Relaxed structures from a DFT study of interstitial N in AlN (P63mc)

They can include metastable forms, forms that only their symmetry keeps from distorting, and reference structures, such as a clean host or a free molecule. Many lattices were held, and may come from another functional. Learned potentials proposed many of the starting structures, and made any amorphous part.

A supercell with the defect (36 Al and 37 N atoms, charge +1, net moment 2 μB), relaxed in r2SCAN:
73
Lattice="-7.7678 -2.6908 -4.9789 7.7678 2.6908 -4.9789 4.6607 -8.0725 4.9789" pbc="T T T"
N 1.542 -0.912 -8.064
N -1.57 -0.894 -8.047
Al -0.026 -1.757 -7.463
N -1.558 -4.492 -5.578
N 1.556 -4.488 -5.596
N 4.669 -4.486 -5.565
N -3.101 -1.786 -5.557
N 0 -1.792 -5.575
N 3.109 -1.784 -5.578
N 4.661 0.899 -5.566
Al 1.55 -6.293 -4.991
Al -3.101 -3.579 -4.98
Al -0.02 -3.586 -4.996
Al 3.128 -3.575 -4.994
Al -1.552 -0.892 -4.981
Al 1.552 -0.904 -4.974
Al 4.667 -0.898 -4.977
Al 4.692 -6.265 -4.947
Al 6.215 1.764 -4.946
N 7.733 -6.352 -3.076
N -1.572 -6.28 -3.068
N 1.55 -6.269 -3.065
N 4.672 -6.269 -3.062
N -4.626 -6.211 -3.094
N -3.087 -3.577 -3.084
N -0.01 -3.603 -3.118
N 3.122 -3.568 -3.113
N 6.224 -3.604 -3.069
N -1.514 -0.959 -3.082
N 1.557 -0.902 -3.078
N 4.669 -0.897 -3.081
N 7.731 -0.837 -3.096
Al 1.558 -4.438 -2.571
Al -3.116 -7.173 -2.479
Al -0.026 -7.191 -2.527
Al 3.12 -7.179 -2.525
Al 6.186 -7.222 -2.474
Al -1.552 -4.489 -2.488
Al 4.636 -4.477 -2.486
Al -4.636 -4.432 -2.494
Al -3.097 -1.804 -2.486
Al 0.03 -1.841 -2.496
Al 3.117 -1.783 -2.494
Al 6.215 -1.795 -2.492
Al 9.322 -1.509 -2.463
Al 4.663 0.888 -2.471
Al 7.56 -4.667 -2.352
N 1.555 -4.385 -0.707
N -1.55 -9.861 -0.589
N -0.002 -7.179 -0.619
N 3.109 -7.174 -0.619
N 6.201 -7.183 -0.577
N -1.546 -4.486 -0.586
N 4.645 -4.484 -0.586
N -0.002 -1.783 -0.601
N 3.115 -1.77 -0.599
N 7.723 -4.514 -0.506
N 10.914 -4.504 -0.507
Al 1.553 -6.202 -0.354
Al 0.005 -8.97 -0.001
Al -1.54 -6.279 -0.002
Al 4.647 -6.279 0.004
Al 7.761 -6.321 0.037
Al -0.001 -3.568 -0.025
Al 3.105 -3.556 -0.025
Al 6.179 -3.577 0.03
Al 1.555 -0.893 -0.008
N 1.553 -5.788 1.5
N 4.654 -6.29 1.915
N 7.772 -6.297 1.915
N 1.552 -6.802 2.271
Al 6.233 -7.185 2.498
Al 3.315 -7.352 2.628

A supercell with the defect (36 Al and 37 N atoms, charge +1, net moment 2 μB), relaxed in HSE06:
73
Lattice="-7.7678 -2.6908 -4.9789 7.7678 2.6908 -4.9789 4.6607 -8.0725 4.9789" pbc="T T T"
N 1.541 -0.913 -8.064
N -1.571 -0.894 -8.047
Al -0.027 -1.757 -7.464
N -1.558 -4.492 -5.578
N 1.556 -4.488 -5.595
N 4.668 -4.486 -5.565
N -3.101 -1.786 -5.556
N 0 -1.792 -5.574
N 3.109 -1.784 -5.578
N 4.661 0.899 -5.566
Al 1.55 -6.293 -4.989
Al -3.101 -3.579 -4.98
Al -0.021 -3.586 -4.995
Al 3.128 -3.574 -4.994
Al -1.551 -0.892 -4.981
Al 1.552 -0.905 -4.975
Al 4.666 -0.898 -4.977
Al 4.692 -6.265 -4.947
Al 6.215 1.763 -4.946
N 7.734 -6.352 -3.075
N -1.572 -6.28 -3.068
N 1.55 -6.269 -3.063
N 4.673 -6.269 -3.061
N -4.626 -6.21 -3.093
N -3.086 -3.577 -3.083
N -0.01 -3.603 -3.117
N 3.122 -3.567 -3.113
N 6.223 -3.604 -3.068
N -1.514 -0.958 -3.082
N 1.557 -0.902 -3.077
N 4.669 -0.897 -3.081
N 7.731 -0.837 -3.095
Al 1.558 -4.437 -2.572
Al -3.116 -7.173 -2.479
Al -0.027 -7.192 -2.528
Al 3.122 -7.18 -2.527
Al 6.187 -7.223 -2.475
Al -1.552 -4.489 -2.488
Al 4.635 -4.477 -2.486
Al -4.635 -4.432 -2.495
Al -3.097 -1.804 -2.486
Al 0.03 -1.841 -2.497
Al 3.117 -1.782 -2.494
Al 6.214 -1.795 -2.492
Al 9.322 -1.504 -2.461
Al 4.663 0.888 -2.471
Al 7.558 -4.668 -2.35
N 1.555 -4.386 -0.707
N -1.551 -9.862 -0.588
N -0.002 -7.179 -0.619
N 3.11 -7.175 -0.62
N 6.201 -7.183 -0.577
N -1.546 -4.486 -0.585
N 4.645 -4.484 -0.585
N -0.002 -1.783 -0.601
N 3.115 -1.77 -0.598
N 7.724 -4.514 -0.505
N 10.913 -4.504 -0.507
Al 1.553 -6.202 -0.361
Al 0.005 -8.971 -0.001
Al -1.541 -6.279 -0.003
Al 4.647 -6.279 0.003
Al 7.761 -6.321 0.037
Al -0.001 -3.568 -0.024
Al 3.105 -3.556 -0.024
Al 6.18 -3.577 0.03
Al 1.555 -0.893 -0.008
N 1.553 -5.789 1.5
N 4.654 -6.29 1.915
N 7.772 -6.298 1.915
N 1.552 -6.793 2.265
Al 6.234 -7.185 2.498
Al 3.317 -7.353 2.63

A supercell with the defect (36 Al and 37 N atoms, charge +1, net moment 2 μB), relaxed in PBEsol:
73
Lattice="-7.7678 -2.6908 -4.9789 7.7678 2.6908 -4.9789 4.6607 -8.0725 4.9789" pbc="T T T"
N 1.541 -0.915 -8.065
N -1.572 -0.895 -8.046
Al -0.027 -1.757 -7.463
N -1.559 -4.493 -5.579
N 1.556 -4.488 -5.594
N 4.669 -4.486 -5.565
N -3.1 -1.787 -5.555
N 0 -1.792 -5.574
N 3.109 -1.783 -5.579
N 4.661 0.899 -5.568
Al 1.55 -6.294 -4.998
Al -3.1 -3.579 -4.98
Al -0.021 -3.586 -4.998
Al 3.128 -3.574 -4.996
Al -1.551 -0.891 -4.983
Al 1.552 -0.905 -4.975
Al 4.666 -0.898 -4.979
Al 4.695 -6.263 -4.945
Al 6.216 1.761 -4.945
N 7.735 -6.353 -3.078
N -1.573 -6.279 -3.066
N 1.55 -6.269 -3.067
N 4.674 -6.267 -3.059
N -4.622 -6.21 -3.094
N -3.085 -3.576 -3.084
N -0.012 -3.604 -3.119
N 3.123 -3.566 -3.115
N 6.222 -3.603 -3.07
N -1.514 -0.958 -3.084
N 1.556 -0.902 -3.077
N 4.668 -0.897 -3.082
N 7.727 -0.838 -3.096
Al 1.559 -4.438 -2.577
Al -3.116 -7.175 -2.479
Al -0.025 -7.191 -2.531
Al 3.121 -7.179 -2.529
Al 6.186 -7.223 -2.474
Al -1.553 -4.489 -2.487
Al 4.636 -4.475 -2.486
Al -4.635 -4.43 -2.495
Al -3.097 -1.801 -2.488
Al 0.031 -1.842 -2.497
Al 3.117 -1.783 -2.493
Al 6.213 -1.796 -2.494
Al 9.322 -1.508 -2.463
Al 4.663 0.887 -2.47
Al 7.556 -4.668 -2.348
N 1.555 -4.382 -0.709
N -1.55 -9.862 -0.588
N -0.003 -7.181 -0.62
N 3.111 -7.176 -0.621
N 6.201 -7.183 -0.576
N -1.547 -4.487 -0.585
N 4.645 -4.484 -0.585
N -0.002 -1.783 -0.602
N 3.116 -1.77 -0.598
N 7.721 -4.515 -0.498
N 10.916 -4.505 -0.499
Al 1.553 -6.201 -0.359
Al 0.006 -8.97 -0.003
Al -1.539 -6.279 -0.003
Al 4.646 -6.278 0.003
Al 7.762 -6.324 0.038
Al -0.001 -3.571 -0.025
Al 3.104 -3.558 -0.024
Al 6.177 -3.576 0.032
Al 1.554 -0.894 -0.009
N 1.553 -5.79 1.496
N 4.656 -6.288 1.914
N 7.773 -6.299 1.917
N 1.552 -6.79 2.291
Al 6.233 -7.185 2.498
Al 3.319 -7.351 2.632

A supercell with the defect (36 Al and 37 N atoms, charge +1, net moment 2 μB), relaxed in RPBE:
73
Lattice="-7.7678 -2.6908 -4.9789 7.7678 2.6908 -4.9789 4.6607 -8.0725 4.9789" pbc="T T T"
N 1.541 -0.915 -8.065
N -1.572 -0.895 -8.045
Al -0.026 -1.757 -7.463
N -1.559 -4.493 -5.579
N 1.557 -4.489 -5.593
N 4.669 -4.486 -5.564
N -3.1 -1.787 -5.555
N 0.001 -1.793 -5.574
N 3.109 -1.783 -5.579
N 4.661 0.9 -5.568
Al 1.55 -6.295 -4.996
Al -3.1 -3.579 -4.98
Al -0.021 -3.587 -4.998
Al 3.128 -3.574 -4.997
Al -1.551 -0.891 -4.983
Al 1.552 -0.905 -4.975
Al 4.666 -0.897 -4.979
Al 4.695 -6.263 -4.945
Al 6.216 1.761 -4.945
N 7.734 -6.354 -3.079
N -1.573 -6.279 -3.065
N 1.55 -6.269 -3.065
N 4.675 -6.267 -3.059
N -4.622 -6.211 -3.094
N -3.085 -3.576 -3.083
N -0.012 -3.604 -3.119
N 3.123 -3.565 -3.115
N 6.223 -3.602 -3.07
N -1.514 -0.959 -3.085
N 1.556 -0.902 -3.077
N 4.668 -0.896 -3.082
N 7.727 -0.838 -3.096
Al 1.559 -4.438 -2.578
Al -3.116 -7.175 -2.479
Al -0.026 -7.191 -2.53
Al 3.122 -7.179 -2.529
Al 6.186 -7.223 -2.474
Al -1.553 -4.489 -2.487
Al 4.636 -4.474 -2.486
Al -4.636 -4.43 -2.495
Al -3.097 -1.801 -2.488
Al 0.031 -1.842 -2.497
Al 3.117 -1.782 -2.494
Al 6.213 -1.796 -2.494
Al 9.322 -1.507 -2.461
Al 4.663 0.887 -2.47
Al 7.553 -4.668 -2.348
N 1.555 -4.381 -0.71
N -1.55 -9.862 -0.588
N -0.003 -7.181 -0.619
N 3.111 -7.177 -0.62
N 6.201 -7.183 -0.576
N -1.547 -4.486 -0.585
N 4.645 -4.484 -0.585
N -0.002 -1.783 -0.602
N 3.116 -1.769 -0.598
N 7.721 -4.515 -0.497
N 10.917 -4.504 -0.498
Al 1.553 -6.202 -0.363
Al 0.006 -8.97 -0.004
Al -1.539 -6.279 -0.003
Al 4.646 -6.278 0.003
Al 7.761 -6.323 0.038
Al -0.001 -3.57 -0.025
Al 3.104 -3.557 -0.025
Al 6.176 -3.575 0.032
Al 1.554 -0.893 -0.01
N 1.553 -5.789 1.495
N 4.655 -6.287 1.913
N 7.773 -6.299 1.917
N 1.552 -6.795 2.292
Al 6.233 -7.184 2.497
Al 3.322 -7.352 2.633

A supercell with the defect (80 Al and 81 N atoms, charge +1, net moment 2 μB), relaxed in r2SCAN:
161
Lattice="-12.4285 0 0 6.2142 -5.3817 9.9579 -1.5536 13.4542 0" pbc="T T T"
Al -12.43 1.795 0.001
Al -6.21 1.797 0.005
Al -3.114 1.792 -0.001
Al -7.766 4.483 0.001
Al -4.661 4.485 0.002
Al -9.331 7.174 0
Al -3.097 7.175 0.001
Al -7.77 9.866 0.001
Al -4.659 9.868 0.002
Al -6.215 12.554 0.003
N -12.427 7.671 1.494
N -10.875 -0.889 1.899
N -7.744 -0.882 1.897
N -4.663 -0.909 1.903
N -1.572 -0.88 1.894
N -9.306 1.763 1.899
N -6.207 1.797 1.907
N -3.126 1.765 1.899
N -0.002 1.781 1.902
N -10.839 4.403 1.897
N -1.59 4.403 1.897
N -7.764 4.481 1.908
N -4.662 4.485 1.908
N -9.334 7.16 1.911
N -6.214 7.181 1.895
N -3.094 7.162 1.911
N -10.838 9.938 1.883
N -7.772 9.856 1.9
N -4.656 9.86 1.901
N -1.589 9.939 1.883
N 0 6.647 2.251
Al -10.874 0.898 2.491
Al -7.749 0.895 2.496
Al -4.67 0.877 2.497
Al -1.563 0.899 2.491
Al -9.288 3.531 2.49
Al -3.142 3.531 2.491
Al -6.211 3.584 2.498
Al 0 3.559 2.499
Al -7.745 6.28 2.487
Al -4.682 6.282 2.488
Al -9.325 8.973 2.493
Al -6.213 8.974 2.489
Al -3.103 8.975 2.493
Al 0 9.261 2.515
Al -10.849 11.718 2.488
Al -7.765 11.651 2.488
Al -4.662 11.657 2.488
Al -1.579 11.718 2.49
Al -10.67 6.089 2.621
Al -1.759 6.09 2.621
N -9.324 -1.793 4.386
N -6.216 -1.801 4.386
N -3.104 -1.796 4.387
N 0 -1.792 4.388
N -7.763 0.894 4.402
N -4.666 0.891 4.402
N -1.554 0.894 4.391
N 1.553 0.896 4.39
N -9.321 3.576 4.387
N -6.214 3.588 4.403
N -3.109 3.575 4.387
N 0 3.585 4.4
N -7.766 6.286 4.382
N -4.662 6.286 4.382
N -9.326 8.966 4.39
N -6.214 8.97 4.388
N -3.103 8.967 4.39
N -0.001 8.963 4.357
N -1.594 6.244 4.462
N 1.594 6.245 4.462
Al -7.764 -0.906 4.977
Al -4.661 -0.91 4.974
Al -1.556 -0.898 4.984
Al 1.553 -0.895 4.983
Al -9.323 1.785 4.979
Al -6.213 1.792 4.989
Al -3.107 1.784 4.979
Al -0.001 1.784 4.987
Al -1.559 4.445 5.026
Al 1.559 4.445 5.027
Al -7.777 4.492 4.965
Al -4.651 4.492 4.965
Al -9.299 7.186 5.014
Al -6.214 7.18 4.979
Al -3.13 7.187 5.014
Al -0.001 7.156 4.969
Al -7.767 9.865 4.98
Al -4.661 9.867 4.979
Al -1.562 9.87 4.988
Al 1.561 9.868 4.987
N -6.216 -3.588 6.878
N -3.104 -3.589 6.877
N 0.005 -3.586 6.877
N 3.101 -3.59 6.877
N -7.77 -0.909 6.873
N -4.66 -0.909 6.872
N -1.553 -0.898 6.882
N 1.554 -0.896 6.881
N -6.214 1.804 6.917
N -3.1 1.795 6.875
N 0 1.79 6.887
N 3.1 1.796 6.875
N -7.792 4.508 6.852
N -4.637 4.508 6.852
N -1.552 4.472 6.907
N 1.551 4.473 6.908
N -9.321 7.187 6.896
N -6.214 7.18 6.875
N -3.107 7.187 6.896
N -0.001 7.175 6.867
Al -7.794 0.879 7.435
Al -4.635 0.878 7.434
Al -6.214 3.655 7.383
Al -6.214 -1.798 7.469
Al -3.103 -1.799 7.468
Al 0.002 -1.792 7.472
Al 3.101 -1.798 7.469
Al -1.552 0.894 7.474
Al 1.552 0.895 7.474
Al -3.112 3.586 7.475
Al 0 3.578 7.491
Al 3.111 3.587 7.475
Al -7.769 6.295 7.47
Al -4.659 6.295 7.47
Al -1.553 6.279 7.47
Al 1.552 6.28 7.47
Al -6.214 8.974 7.468
Al -3.104 8.979 7.476
Al -0.002 8.965 7.473
Al 3.106 8.978 7.477
N -4.657 0.892 9.341
N 4.656 0.893 9.341
N -6.215 3.697 9.251
N -4.66 -4.473 9.367
N -1.546 -4.473 9.37
N 1.55 -4.488 9.369
N 4.656 -4.472 9.371
N -6.215 -1.79 9.371
N -3.104 -1.792 9.368
N 0.002 -1.791 9.372
N 3.103 -1.794 9.368
N -1.559 0.899 9.378
N 1.56 0.9 9.377
N -3.117 3.586 9.376
N 0 3.586 9.382
N 3.117 3.587 9.377
N -7.773 6.308 9.363
N -4.655 6.308 9.364
N -1.553 6.277 9.369
N 1.552 6.279 9.369
Al -6.214 1.875 9.588
Al -4.656 4.52 9.93
Al 4.656 4.52 9.931
Al -3.103 -3.589 9.955
Al -4.66 -0.903 9.951
Al 4.659 -0.904 9.951
Al 0 1.795 9.956
Al -6.214 7.191 9.954
Al -3.097 7.19 9.953
Al 3.098 7.19 9.953
